Relaxed crystal structures

RbH2SeI (Pmma), relaxed in r2SCAN+rVV10:
{"group": "Pmma", "cell": {"a": 9.832, "b": 5.41, "c": 5.874}, "sites": [["Rb", "2a", 0, 0, 0], ["H", "4k", 0.25, 0.1976, 0.3616], ["Se", "2e", 0.25, 0, 0.5369], ["I", "2f", 0.25, 0.5, -0.0125]]}

SeI2O6 (C2/c), relaxed in r2SCAN+rVV10:
{"group": "C2/c", "cell": {"a": 15.635, "b": 4.687, "c": 10.106, "beta": 125.75}, "sites": [["Se", "4e", 0, 0.8212, 0.25], ["I", "8f", 0.1665, 0.2934, 0.254], ["O", "8f", 0.1035, 0.0252, 0.3784], ["O", "8f", 0.0234, 0.6262, 0.1387], ["O", "8f", 0.2833, 0.0061, 0.3573]]}

Sc2O2Se (P-3m1), relaxed in r2SCAN+rVV10:
{"group": "P-3m1", "cell": {"a": 3.569, "c": 6.435}, "sites": [["Sc", "2d", "1/3", "2/3", 0.2956], ["O", "2d", "1/3", "2/3", 0.6258], ["Se", "1a", 0, 0, 0]]}

TeSeO4 (Pmc21), relaxed in r2SCAN+rVV10:
{"group": "Pmc2_1", "cell": {"a": 5.275, "b": 4.487, "c": 7.226}, "sites": [["Te", "2a", 0, 0.1058, 0.39], ["Se", "2b", 0.5, 0.2966, 0.9807], ["O", "2a", 0, 0.7917, 0.6361], ["O", "2b", 0.5, 0.6555, 0.9346], ["O", "4c", 0.2587, 0.1904, 0.8222]]}

Sc2(SeO3)3 (P63/m), relaxed in r2SCAN+rVV10:
{"group": "P6_3/m", "cell": {"a": 8.018, "c": 7.621}, "sites": [["Sc", "4f", "1/3", "2/3", 0.0446], ["Se", "6h", 0.2945, 0.2624, 0.25], ["O", "6h", 0.3861, 0.5084, 0.25], ["O", "12i", 0.4112, 0.2369, 0.0779]]}

TeSeO4 (P21), relaxed in r2SCAN+rVV10:
{"group": "P2_1", "cell": {"a": 4.329, "b": 4.865, "c": 8.261, "beta": 87.25}, "sites": [["Te", "2a", 0.1544, 0.97, 0.8476], ["Se", "2a", 0.6543, 0.5517, 0.6495], ["O", "2a", 0.1729, 0.7592, 0.0353], ["O", "2a", 0.7027, 0.6852, 0.4687], ["O", "2a", 0.7537, 0.8489, 0.7799], ["O", "2a", 0.2715, 0.6249, 0.7102]]}
